Relaxed structures: Pnma BaCl2(001) on P63/mmc MoTe2(0001)

2 cells of BaCl2(001) on 7 of MoTe2(0001), with [110] along [5-4-10]; the film is strained by +3.9% and −0.4% in the plane and −1.2% along its normal. The learned potential PET-MAD placed the film on the substrate, for up to three pairs of terminations. DFT then relaxed up to 6 Å on each side of the interface, with the rest of the substrate held and the rest of the film rigid, and the same atoms of each slab alone.

The strained slab of Pnma BaCl2(001) alone (16 Ba and 32 Cl atoms), relaxed in r2SCAN+rVV10:
48
Lattice="-1.7729 9.2123 0 -7.0916 -6.1415 0 0 0 30.24" pbc="T T F"
Cl -6.096 -3.031 6.598
Cl -3.437 4.645 6.595
Ba -1.821 2.149 7.245
Ba -6.255 3.683 7.244
Cl -2.852 -0.83 7.273
Cl -7.285 0.706 7.274
Cl -7.03 -5.728 8.834
Cl -4.371 1.951 8.833
Ba -5.384 -0.971 9.099
Ba -2.727 6.701 9.093
Cl -1.247 3.803 9.748
Cl -5.679 5.34 9.748
Cl -2.572 -0.016 11.209
Cl -7 1.519 11.21
Ba -6.7 -4.775 11.686
Ba -4.04 2.902 11.686
Cl -5.667 -1.79 12.147
Cl -3.008 5.887 12.147
Cl -1.527 2.983 13.435
Cl -5.959 4.518 13.435
Ba -3.152 -1.708 13.895
Ba -7.585 -0.173 13.895
Cl -4.624 1.204 14.368
Cl -1.964 8.88 14.368
Cl -5.952 -2.634 15.868
Cl -3.293 5.043 15.868
Ba -1.822 2.13 16.34
Ba -6.255 3.666 16.34
Cl -2.856 -0.855 16.801
Cl -7.288 0.68 16.801
Cl -6.996 -5.629 18.088
Cl -4.337 2.048 18.088
Ba -5.368 -0.937 18.549
Ba -2.709 6.74 18.549
Cl -1.241 3.816 19.025
Cl -5.674 5.351 19.025
Cl -2.577 -0.027 20.473
Cl -7.009 1.509 20.473
Ba -6.726 -4.808 21.13
Ba -4.066 2.869 21.13
Cl -5.696 -1.888 21.401
Cl -3.037 5.789 21.401
Ba -3.144 -1.68 22.985
Ba -7.576 -0.144 22.985
Cl -1.524 3.025 22.952
Cl -5.956 4.561 22.952
Cl -4.758 0.815 23.645
Cl -2.099 8.492 23.645
